Relaxed structures from a DFT study of H2 adsorbed on Mo(110) precovered with 1.8 CH2CHCH2 per nm²

They can include metastable forms and reference structures, such as a clean host or a free molecule. Learned potentials proposed many of the starting structures, and made any amorphous part.

A slab (C6H12Mo64), relaxed in rev-vdW-DF2 with the first 32 atoms held:
82
Lattice="10.9074 0 0 -3.6358 10.2836 0 0 0 22.5" pbc="T T F"
Mo 0 0 6
Mo 2.727 0 6
Mo 5.454 0 6
Mo 8.181 0 6
Mo -0.909 2.571 6
Mo 1.818 2.571 6
Mo 4.545 2.571 6
Mo 7.272 2.571 6
Mo -1.818 5.142 6
Mo 0.909 5.142 6
Mo 3.636 5.142 6
Mo 6.363 5.142 6
Mo -2.727 7.713 6
Mo 0 7.713 6
Mo 2.727 7.713 6
Mo 5.454 7.713 6
Mo 0.909 1.285 8.226
Mo 3.636 1.285 8.226
Mo 6.363 1.285 8.226
Mo 9.089 1.285 8.226
Mo 0 3.856 8.226
Mo 2.727 3.856 8.226
Mo 5.454 3.856 8.226
Mo 8.181 3.856 8.226
Mo -0.909 6.427 8.226
Mo 1.818 6.427 8.226
Mo 4.545 6.427 8.226
Mo 7.272 6.427 8.226
Mo -1.818 8.998 8.226
Mo 0.909 8.998 8.226
Mo 3.636 8.998 8.226
Mo 6.363 8.998 8.226
Mo 4.549 2.58 10.445
Mo 9.983 2.563 10.449
Mo 2.727 7.718 10.431
Mo 8.167 7.71 10.441
Mo 2.725 0.009 10.46
Mo 8.18 0.005 10.455
Mo 1.816 2.584 10.482
Mo 7.257 2.578 10.468
Mo -1.81 5.139 10.471
Mo 3.631 5.142 10.482
Mo 6.355 5.139 10.462
Mo 0.905 5.153 10.464
Mo -0.003 7.726 10.477
Mo 5.437 7.717 10.472
Mo -3.626 10.278 10.475
Mo 1.813 10.282 10.477
Mo 0.802 1.286 12.624
Mo 3.619 1.251 12.634
Mo 6.363 1.309 12.604
Mo 9.049 1.32 12.583
Mo 2.786 3.811 12.612
Mo 5.45 3.864 12.625
Mo 8.17 3.884 12.625
Mo -1.016 6.427 12.628
Mo 1.794 6.397 12.626
Mo 4.568 6.418 12.602
Mo 7.236 6.455 12.586
Mo 0.939 8.952 12.611
Mo 6.378 9.018 12.627
Mo 0.024 3.856 12.728
Mo -1.786 8.988 12.722
Mo 3.62 9.009 12.669
C 1.481 4.745 14.375
C -0.346 9.877 14.39
C -1.008 4.862 14.522
H 4.064 8.69 14.474
H 3.378 9.255 14.521
C -2.835 9.994 14.505
H 3.388 0.716 14.635
H 1.585 5.87 14.622
H 0.841 0.837 14.684
H -0.965 5.989 14.693
H 2.374 4.225 14.81
H 0.542 9.359 14.835
C 0.225 4.169 14.867
C -1.608 9.296 14.864
H 8.984 4.474 15.005
H 7.151 9.603 14.977
H 0.237 3.344 15.582
H -1.608 8.474 15.582

A slab (C6H12Mo64), relaxed in rev-vdW-DF2 with the first 32 atoms held:
82
Lattice="10.9074 0 0 -3.6358 10.2836 0 0 0 22.5" pbc="T T F"
Mo 0 0 6
Mo 2.727 0 6
Mo 5.454 0 6
Mo 8.181 0 6
Mo -0.909 2.571 6
Mo 1.818 2.571 6
Mo 4.545 2.571 6
Mo 7.272 2.571 6
Mo -1.818 5.142 6
Mo 0.909 5.142 6
Mo 3.636 5.142 6
Mo 6.363 5.142 6
Mo -2.727 7.713 6
Mo 0 7.713 6
Mo 2.727 7.713 6
Mo 5.454 7.713 6
Mo 0.909 1.285 8.226
Mo 3.636 1.285 8.226
Mo 6.363 1.285 8.226
Mo 9.089 1.285 8.226
Mo 0 3.856 8.226
Mo 2.727 3.856 8.226
Mo 5.454 3.856 8.226
Mo 8.181 3.856 8.226
Mo -0.909 6.427 8.226
Mo 1.818 6.427 8.226
Mo 4.545 6.427 8.226
Mo 7.272 6.427 8.226
Mo -1.818 8.998 8.226
Mo 0.909 8.998 8.226
Mo 3.636 8.998 8.226
Mo 6.363 8.998 8.226
Mo 1.805 2.576 10.43
Mo 7.289 2.568 10.442
Mo 0.001 7.7 10.441
Mo 5.455 7.73 10.447
Mo 2.732 0.007 10.468
Mo 8.17 0.009 10.483
Mo -0.902 2.567 10.487
Mo 4.543 2.571 10.478
Mo 0.914 5.135 10.488
Mo 6.354 5.139 10.467
Mo 9.087 5.134 10.463
Mo 3.636 5.159 10.462
Mo -2.724 7.709 10.455
Mo 2.725 7.715 10.479
Mo 1.819 10.273 10.461
Mo 7.269 10.279 10.453
Mo 3.593 1.299 12.602
Mo 9.071 1.274 12.62
Mo 5.522 3.838 12.606
Mo -0.016 3.897 12.624
Mo 8.172 3.873 12.611
Mo 4.54 6.41 12.649
Mo 7.284 6.418 12.602
Mo -0.964 6.465 12.61
Mo 1.711 6.467 12.631
Mo -1.825 8.981 12.604
Mo 0.914 9.016 12.642
Mo 3.74 8.961 12.631
Mo 6.407 8.954 12.593
Mo 0.924 1.26 12.658
Mo 6.324 1.28 12.72
Mo 2.762 3.867 12.704
C 4.873 0.379 14.392
C 4.209 4.747 14.374
C 7.363 0.261 14.5
H 1.143 1.085 14.528
H 0.4 1.565 14.453
C 1.725 4.874 14.494
H 4.312 5.866 14.639
H 1.138 9.541 14.644
H 1.777 6 14.683
H 3.688 9.418 14.685
H 3.986 0.892 14.838
C 2.948 4.165 14.845
H 5.101 4.228 14.811
C 6.137 0.96 14.86
H 8.286 0.654 14.969
H 0.802 4.493 14.969
H 6.141 1.781 15.58
H 2.945 3.34 15.562

A slab (C6H12Mo64), relaxed in rev-vdW-DF2 with the first 32 atoms held:
82
Lattice="10.9074 0 0 -3.6358 10.2836 0 0 0 22.5" pbc="T T F"
Mo 0 0 6
Mo 2.727 0 6
Mo 5.454 0 6
Mo 8.181 0 6
Mo -0.909 2.571 6
Mo 1.818 2.571 6
Mo 4.545 2.571 6
Mo 7.272 2.571 6
Mo -1.818 5.142 6
Mo 0.909 5.142 6
Mo 3.636 5.142 6
Mo 6.363 5.142 6
Mo -2.727 7.713 6
Mo 0 7.713 6
Mo 2.727 7.713 6
Mo 5.454 7.713 6
Mo 0.909 1.285 8.226
Mo 3.636 1.285 8.226
Mo 6.363 1.285 8.226
Mo 9.089 1.285 8.226
Mo 0 3.856 8.226
Mo 2.727 3.856 8.226
Mo 5.454 3.856 8.226
Mo 8.181 3.856 8.226
Mo -0.909 6.427 8.226
Mo 1.818 6.427 8.226
Mo 4.545 6.427 8.226
Mo 7.272 6.427 8.226
Mo -1.818 8.998 8.226
Mo 0.909 8.998 8.226
Mo 3.636 8.998 8.226
Mo 6.363 8.998 8.226
Mo 8.174 0.005 10.443
Mo 10.905 0 10.447
Mo 3.637 5.143 10.446
Mo 9.089 5.141 10.437
Mo 2.738 0.009 10.461
Mo 1.823 2.579 10.454
Mo 4.555 2.564 10.47
Mo 7.267 2.556 10.469
Mo 9.992 2.585 10.477
Mo 0.904 5.149 10.477
Mo 6.365 5.134 10.475
Mo -2.721 7.7 10.471
Mo 0 7.727 10.468
Mo 2.713 7.709 10.466
Mo 5.444 7.708 10.455
Mo 1.827 10.278 10.45
Mo 0.959 1.248 12.614
Mo 3.622 1.275 12.611
Mo 6.355 1.314 12.644
Mo 9.186 1.257 12.621
Mo 0.014 3.806 12.63
Mo 2.723 3.833 12.611
Mo 5.393 3.906 12.612
Mo 1.875 6.38 12.605
Mo 4.557 6.436 12.622
Mo 7.264 6.479 12.621
Mo -1.925 9.032 12.641
Mo 0.862 8.987 12.629
Mo 6.332 9.037 12.606
Mo 8.16 3.852 12.687
Mo -0.888 6.428 12.684
Mo 3.653 8.998 12.652
C 6.713 2.998 14.368
C 0.555 7.303 14.352
C 9.199 2.859 14.477
C -1.93 7.404 14.48
H 3.768 8.667 14.525
H 3.24 9.359 14.472
H 6.605 1.881 14.635
H 0.639 8.422 14.62
H 9.15 1.737 14.679
H -1.891 8.523 14.696
H 5.83 3.531 14.808
C 7.979 3.579 14.827
C -0.697 6.7 14.822
H 1.454 6.783 14.782
H -0.781 3.244 14.948
H 8.055 7.007 14.95
H 7.983 4.411 15.536
H -0.681 5.873 15.537

A slab (C6H12Mo64), relaxed in rev-vdW-DF2 with the first 32 atoms held:
82
Lattice="10.9074 0 0 -3.6358 10.2836 0 0 0 22.5" pbc="T T F"
Mo 0 0 6
Mo 2.727 0 6
Mo 5.454 0 6
Mo 8.181 0 6
Mo -0.909 2.571 6
Mo 1.818 2.571 6
Mo 4.545 2.571 6
Mo 7.272 2.571 6
Mo -1.818 5.142 6
Mo 0.909 5.142 6
Mo 3.636 5.142 6
Mo 6.363 5.142 6
Mo -2.727 7.713 6
Mo 0 7.713 6
Mo 2.727 7.713 6
Mo 5.454 7.713 6
Mo 0.909 1.285 8.226
Mo 3.636 1.285 8.226
Mo 6.363 1.285 8.226
Mo 9.089 1.285 8.226
Mo 0 3.856 8.226
Mo 2.727 3.856 8.226
Mo 5.454 3.856 8.226
Mo 8.181 3.856 8.226
Mo -0.909 6.427 8.226
Mo 1.818 6.427 8.226
Mo 4.545 6.427 8.226
Mo 7.272 6.427 8.226
Mo -1.818 8.998 8.226
Mo 0.909 8.998 8.226
Mo 3.636 8.998 8.226
Mo 6.363 8.998 8.226
Mo 8.165 0.008 10.426
Mo -0.004 0.009 10.463
Mo 2.736 0.001 10.455
Mo 5.459 0.009 10.468
Mo -0.91 2.592 10.46
Mo 1.81 2.574 10.466
Mo 4.542 2.561 10.46
Mo 7.274 2.563 10.484
Mo 3.636 5.136 10.454
Mo 6.359 5.143 10.46
Mo 9.077 5.143 10.451
Mo 0.901 5.161 10.465
Mo -2.72 7.705 10.466
Mo -0.002 7.724 10.468
Mo 2.715 7.706 10.468
Mo 5.449 7.716 10.461
Mo 0.964 1.237 12.615
Mo 3.63 1.285 12.622
Mo 6.332 1.316 12.63
Mo -0.022 3.817 12.639
Mo 2.736 3.837 12.597
Mo 5.396 3.899 12.609
Mo 8.086 3.881 12.618
Mo 1.863 6.381 12.6
Mo 4.556 6.421 12.626
Mo 7.263 6.446 12.635
Mo -1.928 9.001 12.641
Mo 0.849 8.986 12.628
Mo 3.656 8.991 12.636
Mo 6.33 9.006 12.591
Mo 9.105 1.294 12.691
Mo -0.882 6.408 12.705
C -0.358 2.141 14.374
C 0.562 7.297 14.359
H 3.203 9.339 14.447
C 8.067 2.286 14.487
C -1.924 7.388 14.5
H 3.788 8.687 14.511
H -0.244 3.259 14.635
H 0.649 8.415 14.623
H 8.126 3.412 14.675
H -1.893 8.511 14.7
H 0.526 1.607 14.811
C 9.284 1.567 14.838
C -0.686 6.696 14.843
H 1.464 6.777 14.782
H 7.14 1.911 14.961
H 8.067 6.985 14.973
H 9.274 0.727 15.535
H -0.667 5.87 15.558

A slab (C6H12Mo64), relaxed in rev-vdW-DF2 with the first 32 atoms held:
82
Lattice="10.9074 0 0 -3.6358 10.2836 0 0 0 22.5" pbc="T T F"
Mo 0 0 6
Mo 2.727 0 6
Mo 5.454 0 6
Mo 8.181 0 6
Mo -0.909 2.571 6
Mo 1.818 2.571 6
Mo 4.545 2.571 6
Mo 7.272 2.571 6
Mo -1.818 5.142 6
Mo 0.909 5.142 6
Mo 3.636 5.142 6
Mo 6.363 5.142 6
Mo -2.727 7.713 6
Mo 0 7.713 6
Mo 2.727 7.713 6
Mo 5.454 7.713 6
Mo 0.909 1.285 8.226
Mo 3.636 1.285 8.226
Mo 6.363 1.285 8.226
Mo 9.089 1.285 8.226
Mo 0 3.856 8.226
Mo 2.727 3.856 8.226
Mo 5.454 3.856 8.226
Mo 8.181 3.856 8.226
Mo -0.909 6.427 8.226
Mo 1.818 6.427 8.226
Mo 4.545 6.427 8.226
Mo 7.272 6.427 8.226
Mo -1.818 8.998 8.226
Mo 0.909 8.998 8.226
Mo 3.636 8.998 8.226
Mo 6.363 8.998 8.226
Mo 0 0 10.439
Mo 5.454 0 10.448
Mo -1.818 5.142 10.443
Mo 3.636 5.142 10.434
Mo 8.192 0.01 10.464
Mo -0.9 2.565 10.473
Mo 1.815 2.555 10.464
Mo 4.536 2.584 10.475
Mo 7.276 2.578 10.452
Mo 0.916 5.135 10.475
Mo 6.356 5.149 10.476
Mo -0.004 7.706 10.452
Mo 2.735 7.699 10.475
Mo 5.457 7.729 10.464
Mo 8.171 7.719 10.473
Mo -0.92 10.274 10.464
Mo 6.408 1.248 12.611
Mo 0.916 1.301 12.636
Mo 3.735 1.25 12.635
Mo 9.077 1.274 12.608
Mo 5.464 3.809 12.622
Mo 8.177 3.833 12.611
Mo -0.063 3.905 12.609
Mo 7.335 6.378 12.609
Mo -0.905 6.452 12.61
Mo 1.808 6.476 12.621
Mo -1.805 9.01 12.608
Mo 0.864 9.034 12.611
Mo 3.536 9.033 12.636
Mo 6.356 8.982 12.635
Mo 2.705 3.853 12.689
Mo 4.566 6.431 12.689
C 1.255 2.984 14.358
C 6.018 7.301 14.355
C 3.742 2.865 14.482
C 3.532 7.419 14.485
H 1.156 1.866 14.629
H 6.119 8.418 14.628
H 3.696 1.745 14.693
H 3.579 8.54 14.694
H 0.365 3.51 14.795
C 2.514 3.577 14.825
C 4.76 6.707 14.824
H 6.909 6.773 14.79
H 4.664 3.256 14.955
H 2.611 7.028 14.959
H 2.507 4.402 15.541
H 4.769 5.882 15.541
H 0.333 6.072 16.145
H 0.552 5.933 16.853

A slab (C6H12Mo64), relaxed in rev-vdW-DF2 with the first 32 atoms held:
82
Lattice="10.9074 0 0 -3.6358 10.2836 0 0 0 25" pbc="T T F"
Mo 0 0 6
Mo 2.727 0 6
Mo 5.454 0 6
Mo 8.181 0 6
Mo -0.909 2.571 6
Mo 1.818 2.571 6
Mo 4.545 2.571 6
Mo 7.272 2.571 6
Mo -1.818 5.142 6
Mo 0.909 5.142 6
Mo 3.636 5.142 6
Mo 6.363 5.142 6
Mo -2.727 7.713 6
Mo 0 7.713 6
Mo 2.727 7.713 6
Mo 5.454 7.713 6
Mo 0.909 1.285 8.226
Mo 3.636 1.285 8.226
Mo 6.363 1.285 8.226
Mo 9.089 1.285 8.226
Mo 0 3.856 8.226
Mo 2.727 3.856 8.226
Mo 5.454 3.856 8.226
Mo 8.181 3.856 8.226
Mo -0.909 6.427 8.226
Mo 1.818 6.427 8.226
Mo 4.545 6.427 8.226
Mo 7.272 6.427 8.226
Mo -1.818 8.998 8.226
Mo 0.909 8.998 8.226
Mo 3.636 8.998 8.226
Mo 6.363 8.998 8.226
Mo 2.727 0 10.435
Mo 8.181 0 10.444
Mo 0.909 5.141 10.447
Mo 6.362 5.142 10.44
Mo 5.448 0.007 10.476
Mo 1.826 2.557 10.475
Mo 4.548 2.587 10.465
Mo 7.264 2.577 10.473
Mo 9.995 2.563 10.454
Mo 9.078 5.132 10.462
Mo 3.648 5.151 10.463
Mo -0.008 7.726 10.476
Mo 2.73 7.72 10.454
Mo 5.46 7.707 10.474
Mo 8.177 7.696 10.465
Mo -3.63 10.276 10.475
Mo 6.423 1.234 12.611
Mo 0.899 1.334 12.624
Mo 9.093 1.307 12.612
Mo 5.449 3.838 12.636
Mo -0.048 3.895 12.611
Mo 2.627 3.889 12.635
Mo 8.194 3.867 12.609
Mo -0.809 6.394 12.635
Mo 1.865 6.388 12.61
Mo 4.531 6.416 12.61
Mo 7.276 6.445 12.635
Mo 0.919 8.948 12.625
Mo 3.631 8.976 12.616
Mo 6.301 9.049 12.612
Mo 3.658 1.287 12.691
Mo -1.839 8.996 12.692
C 5.104 2.155 14.36
C 7.622 8.126 14.359
C 2.617 2.272 14.481
C -0.798 8.01 14.482
H 5.203 3.273 14.629
H 7.523 7.008 14.627
H 2.659 3.392 14.693
H -0.841 6.89 14.693
C 3.844 1.562 14.827
H 5.994 1.629 14.799
C -2.027 8.72 14.827
H 6.732 8.652 14.796
H 1.692 1.879 14.95
H 0.125 8.404 14.953
H 3.852 0.737 15.542
H -2.036 9.544 15.544
H 1.84 9.116 17.129
H 1.393 9.48 17.61

A slab (C6H12Mo64), relaxed in rev-vdW-DF2 with the first 32 atoms held:
82
Lattice="10.9074 0 0 -3.6358 10.2836 0 0 0 25" pbc="T T F"
Mo 0 0 6
Mo 2.727 0 6
Mo 5.454 0 6
Mo 8.181 0 6
Mo -0.909 2.571 6
Mo 1.818 2.571 6
Mo 4.545 2.571 6
Mo 7.272 2.571 6
Mo -1.818 5.142 6
Mo 0.909 5.142 6
Mo 3.636 5.142 6
Mo 6.363 5.142 6
Mo -2.727 7.713 6
Mo 0 7.713 6
Mo 2.727 7.713 6
Mo 5.454 7.713 6
Mo 0.909 1.285 8.226
Mo 3.636 1.285 8.226
Mo 6.363 1.285 8.226
Mo 9.089 1.285 8.226
Mo 0 3.856 8.226
Mo 2.727 3.856 8.226
Mo 5.454 3.856 8.226
Mo 8.181 3.856 8.226
Mo -0.909 6.427 8.226
Mo 1.818 6.427 8.226
Mo 4.545 6.427 8.226
Mo 7.272 6.427 8.226
Mo -1.818 8.998 8.226
Mo 0.909 8.998 8.226
Mo 3.636 8.998 8.226
Mo 6.363 8.998 8.226
Mo 1.818 2.571 10.443
Mo 7.271 2.571 10.435
Mo 0 7.713 10.44
Mo 5.453 7.712 10.448
Mo 0.004 0.008 10.451
Mo 8.172 0.014 10.476
Mo 4.55 2.564 10.475
Mo 9.993 2.578 10.475
Mo 0.899 5.147 10.473
Mo 3.631 5.134 10.452
Mo 6.371 5.128 10.476
Mo -1.816 5.159 10.463
Mo -2.716 7.723 10.463
Mo 2.716 7.702 10.464
Mo -0.9 10.277 10.472
Mo 1.815 10.267 10.463
Mo 9.1 1.235 12.621
Mo 0.906 1.26 12.612
Mo 3.572 1.335 12.609
Mo 0.063 3.808 12.609
Mo 2.73 3.882 12.612
Mo 5.444 3.907 12.622
Mo -0.917 6.412 12.632
Mo 1.833 6.441 12.609
Mo 4.499 6.467 12.613
Mo 7.173 6.461 12.635
Mo -1.833 8.987 12.607
Mo 0.917 9.015 12.634
Mo 3.734 8.965 12.636
Mo 6.409 8.96 12.612
Mo 6.341 1.282 12.688
Mo 8.203 3.86 12.686
C 4.889 0.416 14.354
C -1.258 4.728 14.355
C 7.376 0.297 14.483
C 7.162 4.842 14.477
H -1.159 5.845 14.626
H 1.155 9.582 14.627
H 7.201 5.961 14.692
H 3.694 9.461 14.696
H 4 0.944 14.79
C 6.148 1.009 14.823
C 8.391 4.133 14.822
H -0.367 4.201 14.79
H 6.239 4.444 14.946
H 8.298 0.691 14.955
H 6.138 1.834 15.54
H 8.4 3.306 15.537
H -2.508 7.701 16.427
H -2.257 7.184 16.913
